Relaxed crystal structures

BaCr4S7 (P21/c), relaxed in r2SCAN:
{"group": "P2_1/c", "cell": {"a": 6.79, "b": 22.883, "c": 5.943, "beta": 89.97}, "sites": [["Ba", "4e", 0.128, 0.1721, 0.1068], ["Cr", "4e", 0.1279, 0.5005, 0.2317], ["Cr", "4e", 0.3687, 0.7494, 0.1182], ["Cr", "4e", 0.3707, 0.6274, 0.741], ["Cr", "4e", 0.3752, 0.0076, 0.2558], ["S", "4e", 0.1196, 0.062, 0.4168], ["S", "4e", 0.1279, 0.5555, 0.5866], ["S", "4e", 0.1364, 0.7005, 0.8647], ["S", "4e", 0.3725, 0.5605, 0.0605], ["S", "4e", 0.3683, 0.6694, 0.3786], ["S", "4e", 0.3792, 0.0597, 0.9047], ["S", "4e", 0.3986, 0.2009, 0.6355]]}

Ba2TiS4 (Pnma), relaxed in r2SCAN:
{"group": "Pnma", "cell": {"a": 9.094, "b": 6.882, "c": 12.505}, "sites": [["Ba", "4c", 0.6319, 0.25, 0.4226], ["Ba", "4c", 0.9772, 0.25, 0.6754], ["Ti", "4c", 0.2265, 0.25, 0.4267], ["S", "4c", 0.9802, 0.25, 0.4105], ["S", "4c", 0.308, 0.25, 0.5969], ["S", "8d", 0.3305, 0.9919, 0.3504]]}

Ba3TiS5 (I4/mcm), relaxed in r2SCAN:
{"group": "I4/mcm", "cell": {"a": 8.492, "c": 13.919}, "sites": [["Ba", "4a", 0, 0, 0.25], ["Ba", "8h", 0.6627, 0.1627, 0], ["Ti", "4b", 0, 0.5, 0.25], ["S", "4c", 0, 0, 0], ["S", "16l", 0.148, 0.648, 0.1522]]}

Ba3V2S8 (C2/c), relaxed in r2SCAN:
{"group": "C2/c", "cell": {"a": 17.937, "b": 6.742, "c": 11.64, "beta": 102.57}, "sites": [["Ba", "4e", 0, 0.2963, 0.25], ["Ba", "8f", 0.3146, 0.2535, 0.3548], ["V", "8f", 0.6118, 0.2508, 0.4541], ["S", "8f", 0.6601, 0.0009, 0.3838], ["S", "8f", 0.6514, 0.5133, 0.3832], ["S", "8f", 0.6554, 0.2497, 0.6403], ["S", "8f", 0.4905, 0.2306, 0.4124]]}

Ba2VS4 (Pnma), relaxed in r2SCAN:
{"group": "Pnma", "cell": {"a": 9.089, "b": 6.749, "c": 12.355}, "sites": [["Ba", "4c", 0.6353, 0.25, 0.4169], ["Ba", "4c", 0.9765, 0.25, 0.6733], ["V", "4c", 0.2286, 0.25, 0.4253], ["S", "4c", 0.9869, 0.25, 0.4081], ["S", "4c", 0.3058, 0.25, 0.5947], ["S", "8d", 0.3321, 0.9939, 0.35]]}

Ba2CrS4 (Pnma), relaxed in r2SCAN:
{"group": "Pnma", "cell": {"a": 9.075, "b": 6.754, "c": 12.198}, "sites": [["Ba", "4c", 0.635, 0.25, 0.4117], ["Ba", "4c", 0.9762, 0.25, 0.6712], ["Cr", "4c", 0.2297, 0.25, 0.4266], ["S", "4c", 0.992, 0.25, 0.4026], ["S", "4c", 0.3066, 0.25, 0.5956], ["S", "8d", 0.3307, 0.9939, 0.3539]]}

Ba4CrGeS8 (Pmc21), relaxed in r2SCAN:
{"group": "Pmc2_1", "cell": {"a": 6.827, "b": 12.316, "c": 9.032}, "sites": [["Ba", "2a", 0, 0.1752, 0.655], ["Ba", "2a", 0, 0.4202, 1.0077], ["Ba", "2b", 0.5, 0.3427, 0.3938], ["Ba", "2b", 0.5, 0.0778, 0.0519], ["Ge", "2a", 0, 0.1764, 0.2585], ["Cr", "2b", 0.5, 0.3241, 0.8005], ["S", "2a", 0, 0.1535, 1.0171], ["S", "2a", 0, 0.3475, 0.3372], ["S", "4c", 0.2648, 0.1091, 0.3592], ["S", "2b", 0.5, 0.3442, 0.0395], ["S", "2b", 0.5, 0.1579, 0.7213], ["S", "4c", 0.2469, 0.3998, 0.7016]]}

Ba4CrTiS8 (Pmc21), relaxed in r2SCAN:
{"group": "Pmc2_1", "cell": {"a": 6.815, "b": 12.361, "c": 9.087}, "sites": [["Ba", "2a", 0, 0.1679, 0.632], ["Ba", "2a", 0, 0.4237, 0.9733], ["Ba", "2b", 0.5, 0.333, 0.3654], ["Ba", "2b", 0.5, 0.0775, 0.0196], ["Ti", "2a", 0, 0.1765, 0.2256], ["Cr", "2b", 0.5, 0.3235, 0.7696], ["S", "2a", 0, 0.1577, 0.9796], ["S", "2a", 0, 0.3491, 0.3054], ["S", "4c", 0.2599, 0.0995, 0.329], ["S", "2b", 0.5, 0.3444, 0.0075], ["S", "2b", 0.5, 0.1571, 0.6907], ["S", "4c", 0.2457, 0.3958, 0.6682]]}

Ba3Cr2S6 (R-3c), relaxed in r2SCAN:
{"group": "R-3c", "cell": {"a": 11.911, "c": 12.809}, "sites": [["Ba", "18e", 0.3854, 0, 0.25], ["Cr", "6a", 0, 0, 0.25], ["Cr", "6b", 0, 0, 0], ["S", "36f", 0.1708, 0.0322, 0.1216]]}

Ba2CrS4 (P21/m), relaxed in r2SCAN:
{"group": "P2_1/m", "cell": {"a": 6.766, "b": 6.708, "c": 8.973, "beta": 109.11}, "sites": [["Ba", "2e", 0.21, 0.25, 0.54], ["Ba", "2e", 0.7029, 0.75, 0.9212], ["Cr", "2e", 0.2084, 0.75, 0.2878], ["S", "2e", 0.3548, 0.75, 0.5443], ["S", "2e", 0.414, 0.75, 0.1433], ["S", "4f", -0.0043, -0.0002, 0.2252]]}

Ba2CrS4 (I4/mmm), relaxed in r2SCAN:
{"group": "I4/mmm", "cell": {"a": 4.708, "c": 15.723}, "sites": [["Ba", "4e", 0, 0, 0.3578], ["Cr", "2a", 0, 0, 0], ["S", "4c", 0, 0.5, 0], ["S", "4e", 0, 0, 0.1578]]}
